Relaxed structures from a DFT study of MoO2Cl2 adsorbed on Si-terminated tetragonal MoSi2(112) precovered with 8.1 Cl per nm²

They can include metastable forms and reference structures, such as a clean host or a free molecule. Learned potentials proposed many of the starting structures, and made any amorphous part.

A slab (Cl12Mo25O2Si60), relaxed in rev-vdW-DF2 with the first 48 atoms held:
99
Lattice="12.8556 0 0 -3.222 9.6417 0 0 0 27.5" pbc="T T F"
Si 3.178 3.18 6
Si 9.606 3.18 6
Si -0.039 6.394 6
Si 6.389 6.394 6
Si 3.172 9.608 6
Si 9.6 9.608 6
Si 5.609 2.397 6.673
Si 12.036 2.397 6.673
Si 2.392 5.611 6.673
Si 8.82 5.611 6.673
Si -0.825 8.825 6.673
Si 5.603 8.825 6.673
Mo 1.581 1.583 7.321
Mo 8.009 1.583 7.321
Mo 4.793 4.797 7.321
Mo 11.22 4.797 7.321
Mo 1.576 8.011 7.321
Mo 8.004 8.011 7.321
Si 3.982 0.769 7.968
Si 10.41 0.769 7.968
Si 0.765 3.983 7.968
Si 7.193 3.983 7.968
Si 3.977 7.197 7.968
Si 10.404 7.197 7.968
Si 3.196 3.199 8.641
Si 9.624 3.199 8.641
Si -0.02 6.413 8.641
Si 6.407 6.413 8.641
Si 3.191 9.627 8.641
Si 9.619 9.627 8.641
Mo 5.597 2.385 9.289
Mo 12.024 2.385 9.289
Mo 2.38 5.599 9.289
Mo 8.808 5.599 9.289
Mo -0.836 8.813 9.289
Mo 5.591 8.813 9.289
Si 1.57 1.571 9.937
Si 7.997 1.571 9.937
Si 4.781 4.785 9.937
Si 11.209 4.785 9.937
Si 1.564 7.999 9.937
Si 7.992 7.999 9.937
Si 4 0.787 10.609
Si 10.428 0.787 10.609
Si 0.784 4.001 10.609
Si 7.212 4.001 10.609
Si 3.995 7.215 10.609
Si 10.423 7.215 10.609
Mo 3.167 3.183 11.224
Mo 9.613 3.208 11.236
Mo -0.01 6.401 11.253
Mo 6.415 6.387 11.314
Mo 3.198 9.632 11.342
Mo 9.612 9.607 11.253
Si 12.043 2.397 11.863
Si 2.381 5.556 11.852
Si 8.841 5.583 11.895
Si -0.894 8.873 11.869
Si 5.551 2.424 11.97
Si 5.584 8.841 11.981
Si -1.587 4.825 12.538
Si 8.08 1.659 12.616
Si 4.768 4.742 12.614
Si 1.784 7.945 12.561
Si 8.114 8.014 12.574
Si 1.604 1.612 12.672
Mo 3.976 0.784 13.135
Mo 10.452 0.808 13.093
Mo 7.249 4.125 13.228
Mo -2.355 7.141 13.211
Mo 4.076 7.1 13.165
Mo 0.72 4.025 13.261
Si -0.083 0.388 13.819
Si 6.496 6.511 13.884
Si 6.274 0.807 14.005
Si -0.031 8.082 13.966
Si 9.403 2.946 14.217
Si 3.587 2.978 14.265
Si 2.439 5.628 14.327
Si 11.749 2.657 14.505
Si 9.113 5.443 14.471
Si -0.437 5.85 14.563
Si 6.711 8.738 14.724
O 6.637 3.884 15.209
Mo 4.875 5.071 15.231
Cl 3.801 8.688 15.163
Cl -2.839 8.528 15.329
Cl 1.727 3 15.432
Cl 0.241 9.565 15.588
O 4.508 3.005 15.737
Si 6.156 2.387 15.784
Cl 8.711 2.266 16.198
Cl 8.932 5.647 16.526
Cl 2.763 5.91 16.458
Cl 11.886 2.325 16.583
Cl -0.581 5.863 16.646
Cl 6.897 8.741 16.776
Cl 5.709 5.684 17.316
Cl 6.056 1.724 17.735

A slab (Cl12Mo25O2Si60), relaxed in rev-vdW-DF2 with the first 48 atoms held:
99
Lattice="12.8556 0 0 -3.222 9.6417 0 0 0 27.5" pbc="T T F"
Si 3.178 3.18 6
Si 9.606 3.18 6
Si -0.039 6.394 6
Si 6.389 6.394 6
Si 3.172 9.608 6
Si 9.6 9.608 6
Si 5.609 2.397 6.673
Si 12.036 2.397 6.673
Si 2.392 5.611 6.673
Si 8.82 5.611 6.673
Si -0.825 8.825 6.673
Si 5.603 8.825 6.673
Mo 1.581 1.583 7.321
Mo 8.009 1.583 7.321
Mo 4.793 4.797 7.321
Mo 11.22 4.797 7.321
Mo 1.576 8.011 7.321
Mo 8.004 8.011 7.321
Si 3.982 0.769 7.968
Si 10.41 0.769 7.968
Si 0.765 3.983 7.968
Si 7.193 3.983 7.968
Si 3.977 7.197 7.968
Si 10.404 7.197 7.968
Si 3.196 3.199 8.641
Si 9.624 3.199 8.641
Si -0.02 6.413 8.641
Si 6.407 6.413 8.641
Si 3.191 9.627 8.641
Si 9.619 9.627 8.641
Mo 5.597 2.385 9.289
Mo 12.024 2.385 9.289
Mo 2.38 5.599 9.289
Mo 8.808 5.599 9.289
Mo -0.836 8.813 9.289
Mo 5.591 8.813 9.289
Si 1.57 1.571 9.937
Si 7.997 1.571 9.937
Si 4.781 4.785 9.937
Si 11.209 4.785 9.937
Si 1.564 7.999 9.937
Si 7.992 7.999 9.937
Si 4 0.787 10.609
Si 10.428 0.787 10.609
Si 0.784 4.001 10.609
Si 7.212 4.001 10.609
Si 3.995 7.215 10.609
Si 10.423 7.215 10.609
Mo 3.168 3.174 11.217
Mo 9.606 3.211 11.239
Mo 6.428 0.009 11.317
Mo -0.007 6.413 11.269
Mo 6.418 6.386 11.309
Mo 9.612 9.604 11.255
Si 12.043 2.402 11.864
Si 2.413 5.514 11.894
Si 8.819 5.58 11.902
Si -0.901 8.879 11.87
Si 5.551 2.425 11.964
Si 5.573 8.827 11.996
Si -1.608 4.814 12.471
Si 1.777 8.025 12.479
Si 8.083 1.656 12.623
Si 8.106 8.013 12.575
Si 1.614 1.627 12.692
Si 4.71 4.737 12.671
Mo 3.992 0.755 13.142
Mo 10.458 0.805 13.098
Mo 4.043 7.101 13.149
Mo 0.67 4.044 13.245
Mo -2.338 7.133 13.238
Mo 7.232 4.123 13.257
Si -0.073 0.385 13.813
Si 6.458 6.506 13.892
Si 6.28 0.859 14.039
Si -0.018 7.998 13.963
Si 9.432 2.975 14.194
Si 1.851 6.184 14.233
Si 3.718 2.95 14.291
Si 11.778 2.631 14.514
Si 9.056 5.478 14.489
Si -0.662 5.701 14.625
Si 6.708 8.738 14.733
Cl 3.863 8.722 15.146
Mo 4.924 5.032 15.233
Cl 1.818 3.147 15.336
O 6.717 3.944 15.299
Cl -2.833 8.543 15.335
Cl 0.264 9.476 15.584
O 4.614 2.967 15.772
Si 6.282 2.412 15.857
Cl 8.774 2.282 16.206
Cl 2.707 5.97 16.242
Cl 8.841 5.706 16.541
Cl 11.986 2.258 16.576
Cl -0.67 5.761 16.705
Cl 6.905 8.729 16.785
Cl 5.503 5.689 17.391
Cl 6.172 1.775 17.818

A slab (Cl12Mo25O2Si60), relaxed in rev-vdW-DF2 with the first 48 atoms held:
99
Lattice="12.8556 0 0 -3.222 9.6417 0 0 0 27.5" pbc="T T F"
Si 3.178 3.18 6
Si 9.606 3.18 6
Si -0.039 6.394 6
Si 6.389 6.394 6
Si 3.172 9.608 6
Si 9.6 9.608 6
Si 5.609 2.397 6.673
Si 12.036 2.397 6.673
Si 2.392 5.611 6.673
Si 8.82 5.611 6.673
Si -0.825 8.825 6.673
Si 5.603 8.825 6.673
Mo 1.581 1.583 7.321
Mo 8.009 1.583 7.321
Mo 4.793 4.797 7.321
Mo 11.22 4.797 7.321
Mo 1.576 8.011 7.321
Mo 8.004 8.011 7.321
Si 3.982 0.769 7.968
Si 10.41 0.769 7.968
Si 0.765 3.983 7.968
Si 7.193 3.983 7.968
Si 3.977 7.197 7.968
Si 10.404 7.197 7.968
Si 3.196 3.199 8.641
Si 9.624 3.199 8.641
Si -0.02 6.413 8.641
Si 6.407 6.413 8.641
Si 3.191 9.627 8.641
Si 9.619 9.627 8.641
Mo 5.597 2.385 9.289
Mo 12.024 2.385 9.289
Mo 2.38 5.599 9.289
Mo 8.808 5.599 9.289
Mo -0.836 8.813 9.289
Mo 5.591 8.813 9.289
Si 1.57 1.571 9.937
Si 7.997 1.571 9.937
Si 4.781 4.785 9.937
Si 11.209 4.785 9.937
Si 1.564 7.999 9.937
Si 7.992 7.999 9.937
Si 4 0.787 10.609
Si 10.428 0.787 10.609
Si 0.784 4.001 10.609
Si 7.212 4.001 10.609
Si 3.995 7.215 10.609
Si 10.423 7.215 10.609
Mo 9.605 3.205 11.229
Mo -0.015 6.401 11.225
Mo 9.611 9.6 11.248
Mo 3.195 3.189 11.3
Mo 6.411 6.403 11.311
Mo 3.184 9.627 11.362
Si 12.004 2.427 11.86
Si 2.377 5.602 11.86
Si 8.844 5.584 11.914
Si -0.82 8.759 11.923
Si 5.558 2.405 11.998
Si 5.587 8.851 11.989
Si 1.521 1.564 12.525
Si -1.589 4.81 12.541
Si 4.807 4.815 12.532
Si 1.697 7.957 12.547
Si 8.133 8.006 12.558
Si 8.099 1.709 12.701
Mo 10.472 0.819 13.106
Mo 0.788 4.009 13.134
Mo 3.89 0.679 13.174
Mo 7.226 4.136 13.237
Mo -2.344 7.122 13.191
Mo 4.041 7.115 13.177
Si 12.76 0.272 13.801
Si 6.274 0.581 13.905
Si 6.511 6.541 13.879
Si 2.923 2.98 14.009
Si 9.53 2.904 14.372
Si 2.4 5.544 14.364
Si -0.356 5.84 14.449
Si -0.808 2.577 14.537
Si 9.184 5.359 14.468
Si 0.25 8.129 14.464
Si 6.779 8.757 14.741
O 4.3 3.215 15.052
O 6.562 3.818 15.212
Mo 4.878 5.148 15.185
Cl 3.815 8.638 15.239
Cl -2.756 8.485 15.321
Cl 2.625 1.261 15.434
Si 5.789 2.353 15.355
Cl 8.882 2.315 16.305
Cl -0.723 5.428 16.47
Cl 2.705 5.609 16.512
Cl 8.859 5.694 16.491
Cl 0.634 8.353 16.518
Cl -0.512 2.116 16.562
Cl 7.027 8.814 16.781
Cl 5.66 5.942 17.202
Cl 5.611 1.748 17.299

A slab (Cl12Mo25O2Si60), relaxed in rev-vdW-DF2 with the first 48 atoms held:
99
Lattice="12.8556 0 0 -3.222 9.6417 0 0 0 27.5" pbc="T T F"
Si 3.178 3.18 6
Si 9.606 3.18 6
Si -0.039 6.394 6
Si 6.389 6.394 6
Si 3.172 9.608 6
Si 9.6 9.608 6
Si 5.609 2.397 6.673
Si 12.036 2.397 6.673
Si 2.392 5.611 6.673
Si 8.82 5.611 6.673
Si -0.825 8.825 6.673
Si 5.603 8.825 6.673
Mo 1.581 1.583 7.321
Mo 8.009 1.583 7.321
Mo 4.793 4.797 7.321
Mo 11.22 4.797 7.321
Mo 1.576 8.011 7.321
Mo 8.004 8.011 7.321
Si 3.982 0.769 7.968
Si 10.41 0.769 7.968
Si 0.765 3.983 7.968
Si 7.193 3.983 7.968
Si 3.977 7.197 7.968
Si 10.404 7.197 7.968
Si 3.196 3.199 8.641
Si 9.624 3.199 8.641
Si -0.02 6.413 8.641
Si 6.407 6.413 8.641
Si 3.191 9.627 8.641
Si 9.619 9.627 8.641
Mo 5.597 2.385 9.289
Mo 12.024 2.385 9.289
Mo 2.38 5.599 9.289
Mo 8.808 5.599 9.289
Mo -0.836 8.813 9.289
Mo 5.591 8.813 9.289
Si 1.57 1.571 9.937
Si 7.997 1.571 9.937
Si 4.781 4.785 9.937
Si 11.209 4.785 9.937
Si 1.564 7.999 9.937
Si 7.992 7.999 9.937
Si 4 0.787 10.609
Si 10.428 0.787 10.609
Si 0.784 4.001 10.609
Si 7.212 4.001 10.609
Si 3.995 7.215 10.609
Si 10.423 7.215 10.609
Mo 3.168 3.178 11.203
Mo -0.015 6.399 11.242
Mo 9.629 3.196 11.277
Mo 6.415 6.399 11.317
Mo 3.191 9.631 11.319
Mo 9.595 9.614 11.281
Si -0.781 2.382 11.861
Si 2.385 5.559 11.863
Si 8.843 5.593 11.88
Si -0.898 8.886 11.872
Si 5.528 2.418 11.968
Si 5.576 8.843 11.973
Si 8.001 1.625 12.531
Si 1.795 7.931 12.544
Si 8.13 8.012 12.547
Si 4.754 4.724 12.607
Si -1.538 4.856 12.553
Si 1.647 1.635 12.699
Mo 3.993 0.777 13.139
Mo 4.089 7.108 13.141
Mo 10.408 0.803 13.205
Mo 7.268 4.104 13.208
Mo -2.366 7.149 13.215
Mo 0.763 4.034 13.262
Si -0.073 0.43 13.849
Si 9.62 3.252 13.844
Si 6.446 6.395 13.89
Si -0.022 8.051 13.931
Si 6.297 0.71 13.995
Si 2.575 5.515 14.346
Si 11.848 2.741 14.515
Si 8.979 5.585 14.491
Si 3.772 2.846 14.562
Si -0.381 5.856 14.577
Si 6.777 8.531 14.67
O 6.608 3.642 15.13
Mo 4.894 4.996 15.204
Cl 3.749 8.606 15.157
Cl -2.804 8.543 15.343
Cl 9.141 1.661 15.379
Cl 1.776 2.994 15.463
Cl 0.255 9.476 15.565
Si 6.144 2.214 15.833
O 4.527 2.53 16.088
Cl 2.822 5.933 16.477
Cl 11.889 2.478 16.604
Cl 8.951 5.503 16.555
Cl -0.553 5.935 16.656
Cl 6.915 8.579 16.726
Cl 5.751 5.386 17.35
Cl 6.898 1.729 17.669

A slab (Cl12Mo25O2Si60), relaxed in rev-vdW-DF2 with the first 48 atoms held:
99
Lattice="12.8556 0 0 -3.222 9.6417 0 0 0 27.5" pbc="T T F"
Si 3.178 3.18 6
Si 9.606 3.18 6
Si -0.039 6.394 6
Si 6.389 6.394 6
Si 3.172 9.608 6
Si 9.6 9.608 6
Si 5.609 2.397 6.673
Si 12.036 2.397 6.673
Si 2.392 5.611 6.673
Si 8.82 5.611 6.673
Si -0.825 8.825 6.673
Si 5.603 8.825 6.673
Mo 1.581 1.583 7.321
Mo 8.009 1.583 7.321
Mo 4.793 4.797 7.321
Mo 11.22 4.797 7.321
Mo 1.576 8.011 7.321
Mo 8.004 8.011 7.321
Si 3.982 0.769 7.968
Si 10.41 0.769 7.968
Si 0.765 3.983 7.968
Si 7.193 3.983 7.968
Si 3.977 7.197 7.968
Si 10.404 7.197 7.968
Si 3.196 3.199 8.641
Si 9.624 3.199 8.641
Si -0.02 6.413 8.641
Si 6.407 6.413 8.641
Si 3.191 9.627 8.641
Si 9.619 9.627 8.641
Mo 5.597 2.385 9.289
Mo 12.024 2.385 9.289
Mo 2.38 5.599 9.289
Mo 8.808 5.599 9.289
Mo -0.836 8.813 9.289
Mo 5.591 8.813 9.289
Si 1.57 1.571 9.937
Si 7.997 1.571 9.937
Si 4.781 4.785 9.937
Si 11.209 4.785 9.937
Si 1.564 7.999 9.937
Si 7.992 7.999 9.937
Si 4 0.787 10.609
Si 10.428 0.787 10.609
Si 0.784 4.001 10.609
Si 7.212 4.001 10.609
Si 3.995 7.215 10.609
Si 10.423 7.215 10.609
Mo 3.197 3.194 11.247
Mo 9.601 3.194 11.225
Mo 3.182 9.618 11.225
Mo -0.026 6.404 11.257
Mo 6.406 6.39 11.281
Mo 9.609 9.61 11.278
Si 5.612 2.37 11.88
Si 2.413 5.603 11.864
Si 8.755 5.66 11.889
Si -0.821 8.824 11.878
Si 5.581 8.83 11.892
Si 12.004 2.375 12.032
Si 8.018 1.61 12.535
Si -1.463 4.741 12.543
Si 1.608 1.616 12.674
Si 4.794 4.77 12.707
Si 1.63 8.057 12.685
Si 8.043 8.026 12.777
Mo 4.014 0.786 13.137
Mo 3.986 7.218 13.11
Mo 10.371 0.795 13.19
Mo 7.229 3.932 13.214
Mo 0.874 4.044 13.173
Mo -2.38 7.226 13.187
Si 3.217 3.111 13.826
Si 0.086 6.405 13.806
Si 6.277 6.681 13.816
Si -3.055 9.554 13.801
Si 9.583 4.83 13.964
Si 5.749 2.217 14.448
Si 2.994 9.362 14.365
Si 9.17 2.593 14.502
Si 2.646 5.546 14.477
Si -0.519 8.693 14.505
Si 5.482 9 14.532
Si 11.767 1.372 15.127
Cl -0.105 3.298 15.413
Cl 6.77 5.286 15.38
Cl 9.867 6.329 15.556
Cl 2.433 8.826 16.329
Cl 5.484 2.528 16.498
Cl 8.916 2.588 16.586
Cl 2.68 5.427 16.567
Cl 5.743 8.568 16.569
Cl -0.89 8.67 16.556
O 2.297 2.173 17.024
Cl 11.85 0.705 17.073
Mo 2.071 2.413 18.683
Cl 0.277 3.737 19.032
O 1.787 0.891 19.358
Cl 3.941 3.283 19.592

A slab (Cl10Mo24Si60), relaxed in rev-vdW-DF2 with the first 48 atoms held:
94
Lattice="12.8556 0 0 -3.222 9.6417 0 0 0 27.5" pbc="T T F"
Si 3.178 3.18 6
Si 9.606 3.18 6
Si -0.039 6.394 6
Si 6.389 6.394 6
Si 3.172 9.608 6
Si 9.6 9.608 6
Si 5.609 2.397 6.673
Si 12.036 2.397 6.673
Si 2.392 5.611 6.673
Si 8.82 5.611 6.673
Si -0.825 8.825 6.673
Si 5.603 8.825 6.673
Mo 1.581 1.583 7.321
Mo 8.009 1.583 7.321
Mo 4.793 4.797 7.321
Mo 11.22 4.797 7.321
Mo 1.576 8.011 7.321
Mo 8.004 8.011 7.321
Si 3.982 0.769 7.968
Si 10.41 0.769 7.968
Si 0.765 3.983 7.968
Si 7.193 3.983 7.968
Si 3.977 7.197 7.968
Si 10.404 7.197 7.968
Si 3.196 3.199 8.641
Si 9.624 3.199 8.641
Si -0.02 6.413 8.641
Si 6.407 6.413 8.641
Si 3.191 9.627 8.641
Si 9.619 9.627 8.641
Mo 5.597 2.385 9.289
Mo 12.024 2.385 9.289
Mo 2.38 5.599 9.289
Mo 8.808 5.599 9.289
Mo -0.836 8.813 9.289
Mo 5.591 8.813 9.289
Si 1.57 1.571 9.937
Si 7.997 1.571 9.937
Si 4.781 4.785 9.937
Si 11.209 4.785 9.937
Si 1.564 7.999 9.937
Si 7.992 7.999 9.937
Si 4 0.787 10.609
Si 10.428 0.787 10.609
Si 0.784 4.001 10.609
Si 7.212 4.001 10.609
Si 3.995 7.215 10.609
Si 10.423 7.215 10.609
Mo 6.429 0.003 11.319
Mo 3.164 3.167 11.257
Mo 9.63 3.208 11.253
Mo -0.011 6.421 11.3
Mo 6.415 6.412 11.268
Mo 9.608 9.604 11.277
Si 2.494 5.512 11.845
Si -0.802 2.398 11.864
Si 8.824 5.614 11.864
Si -0.91 8.884 11.871
Si 5.583 2.437 11.951
Si 5.581 8.799 11.966
Si 1.702 8.1 12.439
Si 11.229 4.813 12.501
Si 8.078 1.614 12.624
Si 8.07 7.981 12.596
Si 1.587 1.627 12.764
Si 4.79 4.794 12.812
Mo 10.433 0.779 13.11
Mo 7.292 4.061 13.142
Mo 3.96 0.75 13.153
Mo 0.678 4.045 13.231
Mo 3.999 7.156 13.168
Mo -2.379 7.133 13.262
Si 12.75 0.306 13.837
Si 9.589 3.131 13.844
Si 3.692 3.062 13.938
Si 6.403 6.356 13.854
Si 6.263 0.589 13.965
Si 1.694 6.282 13.993
Si -0.101 8.058 14.002
Si 11.842 2.564 14.529
Si 8.907 5.505 14.484
Si -0.693 5.712 14.626
Si 6.586 8.595 14.645
Si 6.843 2.634 15.14
Cl 3.677 8.562 15.297
Cl 2.074 3.56 15.358
Cl 9.946 8.496 15.399
Cl 0.182 9.546 15.606
Cl 8.336 2.066 16.517
Cl 5.26 2.991 16.523
Cl 11.963 2.258 16.595
Cl 8.749 5.546 16.563
Cl -0.65 5.742 16.71
Cl 6.729 8.502 16.718
